Relaxed surfaces of MnNi (Pm-3m)

Miller indices refer to the conventional cell with roughly a = 2.9 Å. A slab's termination, or an adsorbate's site, needn't be the most stable one. Unless it was free, the lattice is the bulk crystal's, which may come from another functional.

A (110) slab (7 Mn and 7 Ni atoms, net moment 32.8 μB), relaxed in r2SCAN:
14
Lattice="2.9213 0 0 0 4.1313 0 0 0 26.6739" pbc="T T F"
Mn 0 0 7.089
Ni 1.461 2.066 7.303
Ni 1.461 0 9.209
Mn 0 2.066 9.214
Mn 0 0 11.265
Ni 1.461 2.066 11.288
Ni 1.461 0 13.337
Mn 0 2.066 13.337
Mn 0 0 15.409
Ni 1.461 2.066 15.386
Ni 1.461 0 17.465
Mn 0 2.066 17.459
Ni 1.461 2.066 19.371
Mn 0 0 19.585

A (320) slab (26 Mn and 26 Ni atoms, net moment 122.4 μB), relaxed in r2SCAN:
52
Lattice="2.9213 0 0 0 21.0656 0 0 0 24.8128" pbc="T T F"
Ni 1.461 20.637 7.374
Mn 0 1.605 7.542
Mn 0 12.228 7.604
Ni 1.461 3.58 8.121
Ni 1.461 14.151 8.142
Mn 0 5.643 8.301
Mn 0 16.215 8.27
Ni 1.461 18.216 8.809
Ni 1.461 7.626 8.896
Mn 0 9.678 9.062
Mn 0 20.202 9.211
Ni 1.461 1.176 9.589
Ni 1.461 11.721 9.597
Mn 0 3.215 10.001
Mn 0 13.771 10.024
Ni 1.461 5.24 10.384
Ni 1.461 15.816 10.363
Mn 0 7.275 10.772
Mn 0 17.83 10.75
Ni 1.461 9.321 11.154
Ni 1.461 19.853 11.227
Mn 0 0.802 11.598
Mn 0 11.328 11.615
Ni 1.461 2.815 12.027
Ni 1.461 13.367 12.028
Mn 0 4.845 12.409
Mn 0 15.411 12.403
Ni 1.461 6.888 12.785
Ni 1.461 17.44 12.785
Mn 0 8.927 13.198
Mn 0 19.453 13.215
Ni 1.461 0.403 13.586
Ni 1.461 10.935 13.659
Mn 0 12.98 14.041
Mn 0 2.426 14.063
Ni 1.461 4.439 14.45
Ni 1.461 15.016 14.428
Mn 0 6.485 14.788
Mn 0 17.04 14.811
Ni 1.461 8.534 15.216
Ni 1.461 19.079 15.224
Mn 0 0.053 15.602
Mn 0 10.578 15.751
Ni 1.461 12.63 15.917
Ni 1.461 2.039 16.004
Mn 0 4.04 16.542
Mn 0 14.613 16.512
Ni 1.461 6.104 16.671
Ni 1.461 16.675 16.692
Mn 0 8.027 17.209
Mn 0 18.65 17.271
Ni 1.461 20.685 17.438

A (320) slab (13 Mn and 13 Ni atoms, net moment 61.2 μB), relaxed in r2SCAN with the first 10 atoms held:
26
Lattice="2.9213 0 0 0 10.5328 0 0 0 24.4077" pbc="T T F"
Ni 1.461 5.266 10.381
Mn 0 7.292 10.786
Ni 1.461 9.317 11.191
Mn 0 0.81 11.596
Ni 1.461 2.836 12.001
Mn 0 4.861 12.406
Ni 1.461 6.887 12.812
Mn 0 8.912 13.217
Ni 1.461 0.405 13.622
Mn 0 2.431 14.027
Ni 1.461 10.135 7.359
Mn 0 1.626 7.537
Ni 1.461 3.608 8.109
Mn 0 5.674 8.284
Ni 1.461 7.665 8.841
Mn 0 9.667 9.19
Ni 1.461 1.183 9.581
Mn 0 3.231 9.984
Ni 1.461 4.458 14.427
Mn 0 6.482 14.806
Ni 1.461 8.527 15.23
Mn 0 0.036 15.733
Ni 1.461 2.076 15.901
Mn 0 4.049 16.507
Ni 1.461 6.109 16.688
Mn 0 8.032 17.227

A (210) slab (16 Mn and 16 Ni atoms, net moment 75.7 μB), relaxed in r2SCAN:
32
Lattice="2.9213 0 0 0 13.0643 0 0 0 24.7315" pbc="T T F"
Mn 0 0.051 7.195
Ni 1.461 1.903 7.962
Ni 1.461 8.38 8.033
Mn 0 3.943 8.344
Mn 0 10.382 8.381
Ni 1.461 5.865 9.135
Ni 1.461 12.367 9.106
Mn 0 1.293 9.783
Mn 0 7.78 9.819
Ni 1.461 3.278 10.365
Ni 1.461 9.778 10.411
Mn 0 5.234 11.008
Mn 0 11.741 11.05
Ni 1.461 0.641 11.734
Ni 1.461 7.175 11.777
Mn 0 2.629 12.339
Mn 0 9.129 12.393
Ni 1.461 4.582 12.955
Ni 1.461 11.117 12.998
Mn 0 0.017 13.682
Mn 0 6.524 13.724
Ni 1.461 1.98 14.32
Ni 1.461 8.479 14.367
Mn 0 3.977 14.912
Mn 0 10.465 14.949
Ni 1.461 5.893 15.596
Ni 1.461 12.455 15.625
Mn 0 1.376 16.35
Mn 0 7.815 16.387
Ni 1.461 3.377 16.698
Ni 1.461 9.855 16.77
Mn 0 11.707 17.536

A (211) slab (18 Mn and 18 Ni atoms, net moment 84.2 μB), relaxed in r2SCAN:
36
Lattice="5.0598 0 0 0 8.2626 0 0 0 25.0134" pbc="T T F"
Mn 5.017 0.002 7.223
Ni 2.526 0.004 7.452
Mn 3.377 2.151 8.286
Mn 3.362 6.116 8.294
Ni 0.84 1.987 8.47
Ni 0.826 6.272 8.485
Mn 1.687 4.13 9.443
Ni 4.156 0 9.554
Ni 4.236 4.135 9.575
Mn 1.64 8.261 9.594
Ni 2.534 2.082 10.718
Mn 5.051 2.074 10.711
Ni 2.514 6.181 10.725
Mn 5.033 6.191 10.731
Ni 0.819 0.003 11.936
Ni 0.863 4.129 11.894
Mn 3.38 4.136 11.904
Mn 3.354 8.258 11.92
Mn 1.706 2.071 13.094
Ni 4.241 2.063 13.077
Mn 1.679 6.192 13.109
Ni 4.197 6.199 13.12
Mn 0.027 4.137 14.282
Ni 2.546 4.148 14.288
Ni 2.526 8.247 14.296
Mn 0.009 8.254 14.303
Mn 3.419 2.067 15.419
Ni 0.824 6.193 15.439
Ni 0.904 2.065 15.46
Mn 3.373 6.198 15.571
Ni 4.219 0.079 16.544
Ni 4.234 4.056 16.529
Mn 1.698 4.213 16.72
Mn 1.683 8.177 16.727
Ni 2.534 2.062 17.561
Mn 0.043 2.064 17.791

A (211) slab (9 Mn and 9 Ni atoms, net moment 42.2 μB), relaxed in r2SCAN:
18
Lattice="4.1313 0 0 0 5.0598 0 0 0 23.8208" pbc="T T F"
Mn 0 5.031 7.157
Ni 0 2.517 7.398
Mn 2.066 3.386 8.281
Ni 2.066 0.846 8.355
Mn 0 1.662 9.548
Ni 0 4.201 9.537
Ni 2.066 2.536 10.726
Mn 2.066 5.059 10.709
Ni 0 0.843 11.91
Mn 0 3.373 11.91
Mn 2.066 1.688 13.112
Ni 2.066 4.21 13.095
Mn 0 0.024 14.273
Ni 0 2.545 14.284
Ni 2.066 0.841 15.466
Mn 2.066 3.361 15.539
Ni 0 4.23 16.422
Mn 0 1.716 16.663

A (210) slab (8 Mn and 8 Ni atoms, net moment 38 μB), relaxed in r2SCAN with the first 6 atoms held:
16
Lattice="2.9213 0 0 0 6.5322 0 0 0 24.0783" pbc="T T F"
Mn 0 2.613 10.406
Ni 1.461 4.573 11.059
Mn 0 0 11.713
Ni 1.461 1.96 12.366
Mn 0 3.919 13.019
Ni 1.461 5.879 13.672
Ni 1.461 5.872 7.355
Mn 0 1.326 7.754
Ni 1.461 3.235 8.526
Mn 0 5.181 9.112
Ni 1.461 0.644 9.746
Mn 0 1.317 14.298
Ni 1.461 3.296 14.97
Mn 0 5.258 15.722
Ni 1.461 0.734 16.122
Mn 0 2.573 16.895

A (221) slab (22 Mn and 22 Ni atoms, net moment 103.5 μB), relaxed in r2SCAN:
44
Lattice="4.1313 0 0 0 12.3939 0 0 0 24.9913" pbc="T T F"
Mn 0 12.311 7.233
Ni 2.066 1.372 7.841
Ni 0 7.723 7.832
Mn 0 2.788 8.096
Mn 2.066 9.076 8.098
Ni 2.066 4.097 8.743
Ni 0 10.31 8.737
Mn 2.066 11.68 9.035
Mn 0 5.503 9.053
Ni 2.066 6.894 9.502
Ni 0 0.687 9.604
Mn 2.066 2.085 10.093
Mn 0 8.247 10.086
Ni 0 3.456 10.571
Ni 2.066 9.649 10.568
Mn 2.066 4.845 11.026
Mn 0 11.02 11.062
Ni 0 6.186 11.524
Ni 2.066 12.393 11.515
Mn 0 1.385 12.011
Mn 2.066 7.568 11.979
Ni 2.066 2.77 12.501
Ni 0 8.936 12.49
Mn 0 4.137 13.013
Mn 2.066 10.32 12.98
Ni 2.066 5.52 13.468
Ni 0 11.707 13.476
Mn 2.066 0.686 13.929
Mn 0 6.86 13.965
Ni 0 2.057 14.423
Ni 2.066 8.249 14.42
Mn 2.066 3.459 14.905
Mn 0 9.621 14.899
Ni 2.066 11.018 15.387
Ni 0 4.811 15.49
Mn 2.066 6.202 15.939
Mn 0 0.025 15.957
Ni 0 7.609 16.249
Ni 2.066 1.395 16.255
Mn 0 2.629 16.894
Mn 2.066 8.917 16.895
Ni 2.066 3.982 17.159
Ni 0 10.334 17.15
Mn 2.066 11.788 17.759

A (310) slab (12 Mn and 12 Ni atoms, net moment 57.4 μB), relaxed in r2SCAN:
24
Lattice="2.9213 0 0 0 9.2379 0 0 0 24.4417" pbc="T T F"
Mn 0 0.071 7.17
Ni 1.461 4.526 7.354
Mn 0 6.444 7.951
Ni 1.461 1.803 8.165
Mn 0 3.641 9.017
Ni 1.461 8.306 8.965
Mn 0 0.916 9.932
Ni 1.461 5.55 9.873
Mn 0 7.392 10.807
Ni 1.461 2.76 10.883
Mn 0 4.629 11.73
Ni 1.461 9.225 11.785
Mn 0 1.837 12.712
Ni 1.461 6.48 12.656
Ni 1.461 3.707 13.559
Mn 0 8.313 13.635
Mn 0 5.55 14.509
Ni 1.461 0.916 14.569
Mn 0 2.826 15.424
Ni 1.461 7.398 15.477
Ni 1.461 4.664 16.276
Mn 0 0.023 16.491
Ni 1.461 1.94 17.088
Mn 0 6.395 17.271
